Relaxed structures from a DFT study of the aqueous cleavage of the Ge-Ge bond of Ge(GeH3)(OH)2-GeH3 (a cluster model of germanium) by water (helped by ethylenediamine); 3 further explicit waters

They can include metastable forms and fragments. Learned potentials proposed many of the starting structures.

The reactants' complex (2 C, 3 Ge, 24 H, 2 N and 6 O atoms, singlet), relaxed in B3LYP-D4 in a continuum of water:
37
pbc="F F F"
O 0.188 0.541 -0.83
Ge 1.397 -0.531 0.019
O 0.494 -1.14 1.484
Ge 1.975 -2.405 -1.46
Ge 3.187 0.924 0.825
O 1.27 2.774 -2.049
N -1.701 -0.99 -1.993
C -1.985 -2.223 -1.238
C -2.821 -1.96 0.007
N -2.158 -1.059 0.961
O 0.2 0.907 3.252
O 0.884 4.337 0.302
O -0.796 2.314 1.035
H -0.557 -0.005 -1.27
H -0.5 -1.22 1.274
H 1.168 -2.311 -2.769
H 3.479 -2.358 -1.796
H 1.66 -3.744 -0.766
H 2.605 2.176 1.506
H 4.046 0.146 1.84
H 4.074 1.348 -0.359
H 0.884 1.941 -1.69
H 1.197 3.398 -1.296
H -2.575 -0.52 -2.243
H 1.697 4.227 0.817
H -1.024 -2.675 -0.947
H -2.52 -2.967 -1.856
H -2.993 -2.925 0.509
H -3.813 -1.575 -0.297
H -2.675 -1.047 1.842
H -2.178 -0.097 0.616
H -0.463 0.638 3.905
H 0.336 0.107 2.678
H 0.275 3.632 0.646
H -1.246 -1.225 -2.877
H -0.51 1.67 0.342
H -0.501 1.896 1.876

The products' complex (2 C, 3 Ge, 24 H, 2 N and 6 O atoms, singlet), relaxed in B3LYP-D4 in a continuum of water:
37
pbc="F F F"
O -0.469 0.13 -1.01
Ge -1.601 -0.252 0.326
O -2.912 -1.13 -0.57
Ge -2.414 1.667 1.594
Ge 0.534 3.422 -1.211
O -0.82 -1.531 1.321
N 1.306 -0.498 2.623
C 1.818 0.688 1.913
C 2.705 0.319 0.731
N 2.014 -0.506 -0.273
O -0.012 -3.657 -0.296
O -0.522 -0.973 -3.479
O -1.928 -3.076 -2.304
H 0.503 -0.059 -0.727
H -3.737 -1.196 -0.064
H -3.661 1.226 2.377
H -2.766 2.794 0.612
H -1.305 2.11 2.559
H -0.787 3.238 -1.975
H 1.004 4.882 -1.362
H 1.607 2.486 -1.791
H 0.004 -1.181 1.813
H 2.601 -0.6 -1.104
H 0.878 -0.212 3.506
H 2.076 -1.123 2.875
H 2.406 1.343 2.581
H 0.956 1.275 1.562
H 3.024 1.253 0.244
H 3.619 -0.181 1.104
H 1.878 -1.456 0.078
H 0.32 3.111 0.278
H -0.632 -3.541 -1.05
H -0.26 -2.923 0.312
H -0.536 -0.518 -2.596
H -1.059 -0.414 -4.06
H -2.4 -2.486 -1.675
H -1.432 -2.432 -2.86

An intermediate (2 C, 3 Ge, 24 H, 2 N and 6 O atoms, singlet), relaxed in B3LYP-D4 in a continuum of water:
37
pbc="F F F"
O 1.008 -1.633 3.316
Ge 0.116 -0.387 2.094
O 0.604 -1.384 0.627
Ge 1.597 1.484 2.639
Ge -2.026 -0.9 3.153
O -0.926 0.822 0.673
N -0.398 1.074 -1.955
C 0.907 1.664 -2.358
C 2.046 0.66 -2.298
N 2.286 0.166 -0.939
O -0.828 -1.495 -3.157
O -1.488 -2.453 -0.708
O -3.144 -0.265 -0.262
H 1.933 -1.753 3.053
H 1.112 -0.802 -0.012
H 3.072 1.018 2.589
H 1.451 2.691 1.685
H 1.329 1.986 4.077
H -2.994 0.302 3.087
H -2.712 -2.089 2.444
H -1.852 -1.286 4.64
H -0.555 0.15 -2.418
H -1.126 1.687 1.062
H -0.504 0.953 -0.896
H -1.168 1.687 -2.243
H 0.808 2.037 -3.386
H 1.102 2.523 -1.698
H 2.933 1.157 -2.731
H 1.812 -0.2 -2.946
H 3.072 -0.488 -0.947
H 2.575 0.939 -0.335
H -1.049 -1.943 -2.296
H 0.028 -1.865 -3.421
H -2.189 -1.779 -0.545
H -0.71 -2.099 -0.199
H -2.342 0.187 0.151
H -3.78 -0.366 0.462

An intermediate (2 C, 3 Ge, 24 H, 2 N and 6 O atoms, singlet), relaxed in B3LYP-D4 in a continuum of water:
37
pbc="F F F"
O -1.55 0.149 -1.676
Ge -2.221 -0.305 -0.061
O -3.532 -1.393 -0.648
Ge -2.818 1.551 1.403
Ge 0.143 3.064 -1.18
O -1.015 -1.417 0.692
N 0.483 -0.364 2.649
C 1.425 0.664 2.18
C 2.3 0.171 1.036
N 1.518 -0.073 -0.205
O -0.037 -3.528 -0.684
O -0.02 -1.844 -2.895
O 2.584 -1.081 -2.63
H -0.991 0.97 -1.597
H -4.073 -1.738 0.08
H -3.622 0.979 2.582
H -3.658 2.555 0.603
H -1.509 2.184 1.891
H -1.084 4.069 -0.997
H 0.987 3.653 0.043
H 0.882 3.935 -2.297
H -0.508 -1.017 1.489
H 2.101 -0.41 -1.004
H -0.135 0.035 3.36
H 0.991 -1.123 3.109
H 2.099 1.007 2.984
H 0.845 1.538 1.846
H 3.062 0.924 0.799
H 2.81 -0.767 1.3
H 0.771 -0.771 -0.06
H 1.043 0.798 -0.532
H -0.694 -4.239 -0.667
H -0.418 -2.808 -0.118
H -0.039 -2.533 -2.191
H -0.561 -1.113 -2.514
H 1.648 -1.347 -2.834
H 2.791 -0.374 -3.259
